Relaxed structures: amorphous Y0.6Ge0.4O1.24N0.31 on 4H-SiC

The learned potential PET-MAD made the insulator by melting and quenching. DFT then relaxed each cell, the stacks only partly.

A periodic stack with two interfaces, and hydrogen caps where the channel is cut (C120Ge16H24N14O59Si120Y24), relaxed in r2SCAN:
377
Lattice="9.2284 5.328 0 -9.2284 5.328 0 0 0 45.5441" pbc="T T T"
Si -4.604 2.692 0.039
Si -0.033 5.321 0.088
C -0.023 1.753 0.598
C 3.059 1.787 0.628
C -1.576 4.421 0.618
C -4.601 4.456 0.646
C 4.558 4.457 0.64
C -3.092 7.132 0.619
C -0.013 7.113 0.594
C 3.071 7.108 0.616
C 6.135 7.08 0.629
C -1.536 9.766 0.579
C 1.553 9.755 0.606
C 1.505 4.432 0.67
Si -0.005 1.772 2.491
Si 3.076 1.783 2.51
Si -4.61 4.445 2.513
Si -1.55 4.433 2.505
Si 1.536 4.437 2.529
Si 4.606 4.444 2.516
Si 7.692 4.441 2.486
Si -3.079 7.11 2.501
Si -0.003 7.111 2.504
Si 3.075 7.106 2.505
Si 6.154 7.094 2.511
Si 1.541 9.764 2.496
C -1.538 0.888 3.142
C 1.538 0.888 3.142
C -6.152 3.552 3.142
C -3.076 3.552 3.142
C 0 3.552 3.142
C 3.076 3.552 3.142
C 6.152 3.552 3.142
C -4.614 6.216 3.142
C -1.538 6.216 3.142
C 1.538 6.216 3.142
C 4.614 6.216 3.142
C 0 8.88 3.142
Si -1.538 0.888 5.036
Si 1.538 0.888 5.036
Si -6.152 3.552 5.036
Si -3.076 3.552 5.036
Si 0 3.552 5.036
Si 3.076 3.552 5.036
Si 6.152 3.552 5.036
Si -4.614 6.216 5.036
Si -1.538 6.216 5.036
Si 1.538 6.216 5.036
Si 4.614 6.216 5.036
Si 0 8.88 5.036
C -3.076 1.776 5.666
C 0 1.776 5.666
C 3.076 1.776 5.666
C -7.69 4.44 5.666
C -4.614 4.44 5.666
C -1.538 4.44 5.666
C 1.538 4.44 5.666
C 4.614 4.44 5.666
C 7.69 4.44 5.666
C -3.076 7.104 5.666
C 0 7.104 5.666
C 3.076 7.104 5.666
Si -3.076 1.776 7.554
Si 0 1.776 7.554
Si 3.076 1.776 7.554
Si -7.69 4.44 7.554
Si -4.614 4.44 7.554
Si -1.538 4.44 7.554
Si 1.538 4.44 7.554
Si 4.614 4.44 7.554
Si 7.69 4.44 7.554
Si -3.076 7.104 7.554
Si 0 7.104 7.554
Si 3.076 7.104 7.554
C 0 0 8.178
C -4.614 2.664 8.178
C -1.538 2.664 8.178
C 1.538 2.664 8.178
C 4.614 2.664 8.178
C -6.152 5.328 8.178
C -3.076 5.328 8.178
C 0 5.328 8.178
C 3.076 5.328 8.178
C 6.152 5.328 8.178
C -1.538 7.992 8.178
C 1.538 7.992 8.178
Si 0 0 10.071
Si -4.614 2.664 10.071
Si -1.538 2.664 10.071
Si 1.538 2.664 10.071
Si 4.614 2.664 10.071
Si -6.152 5.328 10.071
Si -3.076 5.328 10.071
Si 0 5.328 10.071
Si 3.076 5.328 10.071
Si 6.152 5.328 10.071
Si -1.538 7.992 10.071
Si 1.538 7.992 10.071
C -3.076 1.776 10.702
C 0 1.776 10.702
C 3.076 1.776 10.702
C -7.69 4.44 10.702
C -4.614 4.44 10.702
C -1.538 4.44 10.702
C 1.538 4.44 10.702
C 4.614 4.44 10.702
C 7.69 4.44 10.702
C -3.076 7.104 10.702
C 0 7.104 10.702
C 3.076 7.104 10.702
H -3.076 1.776 11.772
H 0 1.776 11.772
H 3.076 1.776 11.772
H -7.69 4.44 11.772
H -4.614 4.44 11.772
H -1.538 4.44 11.772
H 1.538 4.44 11.772
H 4.614 4.44 11.772
H 7.69 4.44 11.772
H -3.076 7.104 11.772
H 0 7.104 11.772
H 3.076 7.104 11.772
H -3.076 1.776 15.632
H 0 1.776 15.632
H 3.076 1.776 15.632
H -7.69 4.44 15.632
H -4.614 4.44 15.632
H -1.538 4.44 15.632
H 1.538 4.44 15.632
H 4.614 4.44 15.632
H 7.69 4.44 15.632
H -3.076 7.104 15.632
H 0 7.104 15.632
H 3.076 7.104 15.632
C -3.076 1.776 16.702
C 0 1.776 16.702
C 3.076 1.776 16.702
C -7.69 4.44 16.702
C -4.614 4.44 16.702
C -1.538 4.44 16.702
C 1.538 4.44 16.702
C 4.614 4.44 16.702
C 7.69 4.44 16.702
C -3.076 7.104 16.702
C 0 7.104 16.702
C 3.076 7.104 16.702
Si 0 0 17.333
Si -4.614 2.664 17.333
Si -1.538 2.664 17.333
Si 1.538 2.664 17.333
Si 4.614 2.664 17.333
Si -6.152 5.328 17.333
Si -3.076 5.328 17.333
Si 0 5.328 17.333
Si 3.076 5.328 17.333
Si 6.152 5.328 17.333
Si -1.538 7.992 17.333
Si 1.538 7.992 17.333
C 0 0 19.227
C -4.614 2.664 19.227
C -1.538 2.664 19.227
C 1.538 2.664 19.227
C 4.614 2.664 19.227
C -6.152 5.328 19.227
C -3.076 5.328 19.227
C 0 5.328 19.227
C 3.076 5.328 19.227
C 6.152 5.328 19.227
C -1.538 7.992 19.227
C 1.538 7.992 19.227
Si -3.076 1.776 19.85
Si 0 1.776 19.85
Si 3.076 1.776 19.85
Si -7.69 4.44 19.85
Si -4.614 4.44 19.85
Si -1.538 4.44 19.85
Si 1.538 4.44 19.85
Si 4.614 4.44 19.85
Si 7.69 4.44 19.85
Si -3.076 7.104 19.85
Si 0 7.104 19.85
Si 3.076 7.104 19.85
C -3.076 1.776 21.738
C 0 1.776 21.738
C 3.076 1.776 21.738
C -7.69 4.44 21.738
C -4.614 4.44 21.738
C -1.538 4.44 21.738
C 1.538 4.44 21.738
C 4.614 4.44 21.738
C 7.69 4.44 21.738
C -3.076 7.104 21.738
C 0 7.104 21.738
C 3.076 7.104 21.738
Si -1.538 0.888 22.369
Si 1.538 0.888 22.369
Si -6.152 3.552 22.369
Si -3.076 3.552 22.369
Si 0 3.552 22.369
Si 3.076 3.552 22.369
Si 6.152 3.552 22.369
Si -4.614 6.216 22.369
Si -1.538 6.216 22.369
Si 1.538 6.216 22.369
Si 4.614 6.216 22.369
Si 0 8.88 22.369
C -1.538 0.888 24.262
C 1.538 0.888 24.262
C -6.152 3.552 24.262
C -3.076 3.552 24.262
C 0 3.552 24.262
C 3.076 3.552 24.262
C 6.152 3.552 24.262
C -4.614 6.216 24.262
C -1.538 6.216 24.262
C 1.538 6.216 24.262
C 4.614 6.216 24.262
C 0 8.88 24.262
Si -3.081 1.779 24.905
Si 0.003 1.771 24.928
Si 3.075 1.78 24.897
Si -7.697 4.444 24.908
Si -4.611 4.431 24.872
Si -1.532 4.438 24.865
Si 1.547 4.438 24.898
Si 4.619 4.439 24.917
Si -3.074 7.111 24.885
Si 0.001 7.108 24.887
Si 3.077 7.103 24.902
Si -1.527 9.763 24.908
C -1.52 4.435 26.709
C -3.08 1.779 26.795
C 0.011 1.762 26.836
C -7.689 4.442 26.819
C -4.606 4.416 26.755
C 1.577 4.43 26.774
C 4.648 4.431 26.819
C -6.145 7.1 26.787
C -3.068 7.102 26.768
C 0.009 7.106 26.762
C 3.074 7.101 26.793
C -1.497 9.744 26.803
Si -6.135 5.323 27.343
Si -3.056 5.308 27.294
Si -1.535 2.691 27.421
Si 1.55 2.677 27.446
Si 0.033 5.306 27.357
Si 6.217 5.332 27.413
Si -4.602 7.974 27.444
Si -1.527 7.969 27.406
Si 1.525 7.993 27.409
Si 4.605 7.977 27.437
Si 3.107 5.323 27.463
Si 0.009 10.643 27.538
O -1.593 2.743 29.016
O -5.973 5.305 29.004
N -3.072 5.28 29.027
N -0.022 5.302 29.039
O 6.425 5.334 29.02
O 1.64 2.734 29.079
O -1.541 7.774 29.095
O -4.628 7.949 29.087
O 1.531 7.981 29.081
N 3.15 5.417 29.185
N 4.396 8.108 29.233
O -0.013 10.578 29.193
Ge -1.529 5.967 29.675
Ge -4.492 4.48 29.78
Ge 2.93 7.086 29.817
Y 5.184 4.32 30.415
Y -1.205 1.318 30.477
Y -6.254 6.983 30.472
Y 1.313 4.493 30.625
Y -0.49 8.632 31.116
O -4.695 5.251 31.318
O -1.166 6.198 31.349
O 3.338 3.658 31.378
O 5.894 6.343 31.373
O 2.229 6.781 31.421
O 0.289 2.671 31.493
O -2.643 8.573 32.012
O 8.803 5.242 32.379
O -6.455 6.7 32.641
Ge 5.162 6.832 32.828
O 4.129 8.221 32.901
O 0.04 7.811 33.078
Y 0.751 1.725 33.342
Y -2.152 6.67 33.251
Y 3.819 3.318 33.44
Y -5.184 5.054 33.483
Y 2.165 7.332 33.637
O 4.226 5.608 33.668
O 1.672 3.973 33.857
O -2.754 4.547 33.937
O -2.778 1.641 34.082
O -7.24 4.255 34.148
O -4.185 6.973 34.239
Y -0.84 9.372 34.404
Ge -2.135 3.182 34.786
O -0.467 2.761 34.981
O -1.386 7.234 35.235
O 2.188 1.672 35.334
Ge 1.884 4.24 35.568
Ge -7.334 5.246 35.678
O 1.486 6.03 35.659
O 3.643 4.05 35.764
O 6.53 4.157 35.774
Y 5.216 6.004 35.879
N 3.73 7.618 36.042
O -5.61 5.086 36.122
N 0.172 10.427 36.11
O -2.648 2.854 36.434
Y -4.845 7.218 36.375
Ge -1.282 6.164 36.664
Ge 2.369 7.007 36.94
Y -0.392 1.762 37.114
O 1.217 3.579 37.096
O -3.088 5.878 37.175
Y -4.311 3.888 37.438
Ge 6.68 4.003 37.554
N 6.855 5.764 37.914
O 5.235 3.135 38.057
O 1.791 8.194 38.121
O 2.792 5.713 38.185
O -1.417 8.131 38.292
O 1.148 0.699 38.584
Ge 1.837 4.293 38.679
O -5.214 5.922 38.862
O 5.13 7.631 38.994
O 0.288 5.048 39.141
O -1.202 2.593 39.209
Y 0.149 9.411 39.206
Y -3.203 6.804 39.394
Ge -6.718 6.656 39.498
Ge 6.692 6.658 39.56
N 2.644 3.114 39.705
Y 3.058 7.46 39.904
Ge -0.788 4.069 40.16
O -2.356 4.851 40.383
O 7.916 5.343 40.397
O 1.035 8.266 40.913
O -6.886 6.229 41.219
O 2.781 5.801 41.25
O 6.156 6.99 41.308
O -3.323 7.431 41.425
O -5.447 3.302 41.585
N 0.256 4.045 41.606
Y 2.809 2.969 42.14
Y -3.43 3.864 42.286
Y 0.976 6.36 42.343
Y -7.205 4.397 42.514
Y 7.704 5.803 42.552
Y 4.353 6.368 42.705
Ge -3.172 7.228 43.153
Ge -0.086 3.487 43.26
N -1.611 2.636 43.723
N 1.438 2.726 43.827
N 4.595 2.804 43.788
N 5.976 5.26 43.792
N -3.096 5.52 43.76
O 1.551 7.916 43.849
O -1.637 7.956 43.823
O 0.136 10.535 43.835
O -6.055 5.38 43.94
O 2.842 5.355 43.9
O -4.511 2.744 43.964
O -0.063 5.225 43.98
Si -1.586 2.634 45.489
Si 1.524 2.658 45.528
Si 4.587 2.704 45.526
Si -6.123 5.343 45.538
Si 3.006 5.327 45.537
Si 6.116 5.289 45.49
Si -3.093 5.368 45.482
Si -1.553 8 45.499
Si 1.545 7.983 45.504
Si 0.035 10.632 45.483

A periodic stack with two interfaces, and hydrogen caps where the channel is cut (C120Ge16H24N14O59Si120Y24), relaxed in r2SCAN:
377
Lattice="9.2284 5.328 0 -9.2284 5.328 0 0 0 46.5808" pbc="T T T"
Si -1.532 2.696 0.036
Si -9.215 5.323 0.018
Si 4.63 7.952 0.026
Si 6.181 5.316 0.09
Si -3.088 5.389 0.056
Si -1.505 8.022 0.08
C 0.003 1.78 0.6
C -4.612 4.432 0.583
C 1.511 4.436 0.567
C -1.555 4.46 0.642
C 4.602 4.451 0.599
C -6.127 7.107 0.593
C 0.03 7.087 0.563
C 3.084 7.089 0.608
C 1.551 9.748 0.614
C -3.053 1.777 0.671
C -3.069 7.143 0.681
C -1.512 9.778 0.683
Si -3.071 1.776 2.538
Si 0.001 1.776 2.503
Si -4.618 4.436 2.503
Si -1.537 4.444 2.525
Si 1.53 4.441 2.482
Si 4.607 4.441 2.505
Si -6.147 7.104 2.496
Si -3.078 7.112 2.539
Si 0.014 7.096 2.489
Si 3.073 7.101 2.498
Si -1.53 9.77 2.544
Si 1.542 9.759 2.499
C -1.538 0.888 3.142
C 1.538 0.888 3.142
C -6.152 3.552 3.142
C -3.076 3.552 3.142
C 0 3.552 3.142
C 3.076 3.552 3.142
C 6.152 3.552 3.142
C -4.614 6.216 3.142
C -1.538 6.216 3.142
C 1.538 6.216 3.142
C 4.614 6.216 3.142
C 0 8.88 3.142
Si -1.538 0.888 5.036
Si 1.538 0.888 5.036
Si -6.152 3.552 5.036
Si -3.076 3.552 5.036
Si 0 3.552 5.036
Si 3.076 3.552 5.036
Si 6.152 3.552 5.036
Si -4.614 6.216 5.036
Si -1.538 6.216 5.036
Si 1.538 6.216 5.036
Si 4.614 6.216 5.036
Si 0 8.88 5.036
C -3.076 1.776 5.666
C 0 1.776 5.666
C 3.076 1.776 5.666
C -7.69 4.44 5.666
C -4.614 4.44 5.666
C -1.538 4.44 5.666
C 1.538 4.44 5.666
C 4.614 4.44 5.666
C 7.69 4.44 5.666
C -3.076 7.104 5.666
C 0 7.104 5.666
C 3.076 7.104 5.666
Si -3.076 1.776 7.554
Si 0 1.776 7.554
Si 3.076 1.776 7.554
Si -7.69 4.44 7.554
Si -4.614 4.44 7.554
Si -1.538 4.44 7.554
Si 1.538 4.44 7.554
Si 4.614 4.44 7.554
Si 7.69 4.44 7.554
Si -3.076 7.104 7.554
Si 0 7.104 7.554
Si 3.076 7.104 7.554
C 0 0 8.178
C -4.614 2.664 8.178
C -1.538 2.664 8.178
C 1.538 2.664 8.178
C 4.614 2.664 8.178
C -6.152 5.328 8.178
C -3.076 5.328 8.178
C 0 5.328 8.178
C 3.076 5.328 8.178
C 6.152 5.328 8.178
C -1.538 7.992 8.178
C 1.538 7.992 8.178
Si 0 0 10.071
Si -4.614 2.664 10.071
Si -1.538 2.664 10.071
Si 1.538 2.664 10.071
Si 4.614 2.664 10.071
Si -6.152 5.328 10.071
Si -3.076 5.328 10.071
Si 0 5.328 10.071
Si 3.076 5.328 10.071
Si 6.152 5.328 10.071
Si -1.538 7.992 10.071
Si 1.538 7.992 10.071
C -3.076 1.776 10.702
C 0 1.776 10.702
C 3.076 1.776 10.702
C -7.69 4.44 10.702
C -4.614 4.44 10.702
C -1.538 4.44 10.702
C 1.538 4.44 10.702
C 4.614 4.44 10.702
C 7.69 4.44 10.702
C -3.076 7.104 10.702
C 0 7.104 10.702
C 3.076 7.104 10.702
H -3.076 1.776 11.772
H 0 1.776 11.772
H 3.076 1.776 11.772
H -7.69 4.44 11.772
H -4.614 4.44 11.772
H -1.538 4.44 11.772
H 1.538 4.44 11.772
H 4.614 4.44 11.772
H 7.69 4.44 11.772
H -3.076 7.104 11.772
H 0 7.104 11.772
H 3.076 7.104 11.772
H -3.076 1.776 15.632
H 0 1.776 15.632
H 3.076 1.776 15.632
H -7.69 4.44 15.632
H -4.614 4.44 15.632
H -1.538 4.44 15.632
H 1.538 4.44 15.632
H 4.614 4.44 15.632
H 7.69 4.44 15.632
H -3.076 7.104 15.632
H 0 7.104 15.632
H 3.076 7.104 15.632
C -3.076 1.776 16.702
C 0 1.776 16.702
C 3.076 1.776 16.702
C -7.69 4.44 16.702
C -4.614 4.44 16.702
C -1.538 4.44 16.702
C 1.538 4.44 16.702
C 4.614 4.44 16.702
C 7.69 4.44 16.702
C -3.076 7.104 16.702
C 0 7.104 16.702
C 3.076 7.104 16.702
Si 0 0 17.333
Si -4.614 2.664 17.333
Si -1.538 2.664 17.333
Si 1.538 2.664 17.333
Si 4.614 2.664 17.333
Si -6.152 5.328 17.333
Si -3.076 5.328 17.333
Si 0 5.328 17.333
Si 3.076 5.328 17.333
Si 6.152 5.328 17.333
Si -1.538 7.992 17.333
Si 1.538 7.992 17.333
C 0 0 19.227
C -4.614 2.664 19.227
C -1.538 2.664 19.227
C 1.538 2.664 19.227
C 4.614 2.664 19.227
C -6.152 5.328 19.227
C -3.076 5.328 19.227
C 0 5.328 19.227
C 3.076 5.328 19.227
C 6.152 5.328 19.227
C -1.538 7.992 19.227
C 1.538 7.992 19.227
Si -3.076 1.776 19.85
Si 0 1.776 19.85
Si 3.076 1.776 19.85
Si -7.69 4.44 19.85
Si -4.614 4.44 19.85
Si -1.538 4.44 19.85
Si 1.538 4.44 19.85
Si 4.614 4.44 19.85
Si 7.69 4.44 19.85
Si -3.076 7.104 19.85
Si 0 7.104 19.85
Si 3.076 7.104 19.85
C -3.076 1.776 21.738
C 0 1.776 21.738
C 3.076 1.776 21.738
C -7.69 4.44 21.738
C -4.614 4.44 21.738
C -1.538 4.44 21.738
C 1.538 4.44 21.738
C 4.614 4.44 21.738
C 7.69 4.44 21.738
C -3.076 7.104 21.738
C 0 7.104 21.738
C 3.076 7.104 21.738
Si -1.538 0.888 22.369
Si 1.538 0.888 22.369
Si -6.152 3.552 22.369
Si -3.076 3.552 22.369
Si 0 3.552 22.369
Si 3.076 3.552 22.369
Si 6.152 3.552 22.369
Si -4.614 6.216 22.369
Si -1.538 6.216 22.369
Si 1.538 6.216 22.369
Si 4.614 6.216 22.369
Si 0 8.88 22.369
C -1.538 0.888 24.262
C 1.538 0.888 24.262
C -6.152 3.552 24.262
C -3.076 3.552 24.262
C 0 3.552 24.262
C 3.076 3.552 24.262
C 6.152 3.552 24.262
C -4.614 6.216 24.262
C -1.538 6.216 24.262
C 1.538 6.216 24.262
C 4.614 6.216 24.262
C 0 8.88 24.262
Si 0.002 1.771 24.903
Si -4.62 4.435 24.899
Si -1.547 4.44 24.864
Si 1.541 4.439 24.893
Si 4.613 4.448 24.881
Si 7.692 4.444 24.916
Si -6.163 7.095 24.881
Si -3.068 7.104 24.879
Si 0 7.109 24.876
Si 3.081 7.101 24.905
Si 6.149 7.092 24.912
Si 1.537 9.765 24.92
C -1.567 4.441 26.747
C -0.005 7.109 26.743
C 0.001 1.774 26.808
C -4.625 4.428 26.798
C 1.528 4.441 26.799
C 4.598 4.444 26.753
C 7.693 4.449 26.815
C -6.173 7.084 26.763
C -3.061 7.114 26.77
C 3.089 7.091 26.787
C 6.146 7.074 26.825
C 1.532 9.755 26.831
Si -1.548 2.654 27.343
Si 4.603 2.668 27.263
Si -0.023 5.349 27.289
Si -6.16 5.307 27.44
Si -3.106 5.348 27.375
Si 3.073 5.33 27.429
Si 1.545 7.949 27.429
Si -1.509 8.008 27.428
Si -0.001 0.001 27.492
Si 1.538 2.663 27.45
Si 6.133 5.281 27.473
Si 4.61 7.97 27.484
O 4.553 2.632 28.904
O -1.484 2.824 29.018
O -0.181 5.322 28.96
O 1.487 7.82 29.024
O 0.024 0.055 29.132
O 5.988 5.145 29.107
O 3.066 5.319 29.082
O -1.465 8.042 29.061
N -4.588 2.676 29.206
N 1.632 2.66 29.2
N -3.114 5.312 29.177
N -6 5.397 29.225
Ge -1.613 4.518 29.714
Ge 3.158 1.831 29.799
Ge -4.609 4.327 29.884
Y 1.396 4.71 30.502
Y 4.573 6.105 30.513
Y -3.108 8.24 30.467
Y 0.428 8.845 30.521
Y -0.199 1.844 30.675
O -0.912 4.174 31.235
N -5.271 7.381 31.412
O -4.321 4.308 31.625
O 1.308 2.884 31.828
O 6.032 4.685 31.779
O 8.99 5.295 31.816
O -1.32 7.802 31.782
O 2.109 8.535 31.936
N 2.99 5.129 32.087
Ge 2.977 3.282 32.439
O -2.07 1.746 32.62
Ge 7.411 5.35 32.614
Y -6.091 5.182 32.8
Ge -1.262 7.791 33.526
Y -3.112 3.6 33.573
Y 2.411 7.13 33.637
N 2.966 2.296 33.975
O 0.206 7.016 34.04
O -1.416 9.569 33.995
O 4.453 7.794 34.216
O -4.586 5.133 34.333
O -7.194 4.261 34.456
O -2.382 6.844 34.46
Ge 1.783 2.88 35.194
O 1.265 4.558 35.261
Y -4.433 7.109 35.422
O -1.867 3.856 35.548
Y 0.33 10.181 35.56
O 0.587 1.738 35.844
Y -0.618 5.713 35.753
Y -5.606 3.721 35.953
O 2.358 7.19 36.116
O 5.585 3.549 36.403
O 2.919 2.879 36.607
O -0.697 8.314 36.565
O 7.608 5.567 36.767
O -4.663 5.649 37.071
Ge -2.141 9.24 37.097
Y -1.812 2.36 37.194
Y 2.553 5.193 37.2
O -7.511 4.662 37.307
O 0.433 5.745 37.705
N -4.075 3.007 37.931
Y 1.839 1.559 37.999
Y 1.013 7.935 38.112
Ge -3.85 4.774 38.373
O -0.135 2.297 38.621
O -2.159 5.168 38.669
O 2.855 6.786 38.796
O -2.069 8.876 38.829
O 2.064 3.937 38.997
O 5.381 5.742 39.258
Ge 4.443 7.312 39.314
Y -0.111 4.601 39.58
O -4.586 5.472 39.838
Ge 6.259 4.459 40.081
O 1.053 8.919 40.069
O 2.02 1.268 40.205
O -1.989 2.677 40.308
O 5.175 3.192 40.625
Y -0.236 1.478 40.738
O -0.58 6.544 40.653
Y 2.915 3.385 40.791
Y -6.469 4.606 40.791
Y -2.77 6.362 40.804
N 4.28 8.158 40.931
O 7.68 4.861 41.061
Ge -3.193 2.923 41.588
O 0.692 3.297 41.59
Y -0.302 8.448 41.701
O 2.757 5.08 42.174
N -2.554 4.507 42.322
O -7.859 4.548 42.544
N 5.83 6.759 42.61
O -2.401 7.521 42.624
Y 3.498 6.779 43.245
Y 1.332 4.185 43.588
Ge -1.987 4.449 44.036
Ge 6.343 6.928 44.26
Ge -2.919 7.322 44.262
Ge 1.539 9.754 44.294
N 1.725 8.019 44.702
O -0.274 5.158 44.805
O 1.585 2.614 44.913
N -1.682 2.815 44.851
O -6.266 5.309 44.901
O 2.925 5.345 44.882
N -3.026 5.61 44.917
O -4.406 8.028 44.908
O 0.105 10.579 44.95
O 6.307 5.372 45.037
O 4.769 7.723 44.961
O -1.547 8.095 45.03
Si 1.584 7.96 46.449
Si 1.555 2.641 46.52
Si -0.051 5.312 46.518
Si 3.052 5.327 46.516
Si 4.636 2.685 46.568
Si -6.151 5.332 46.554
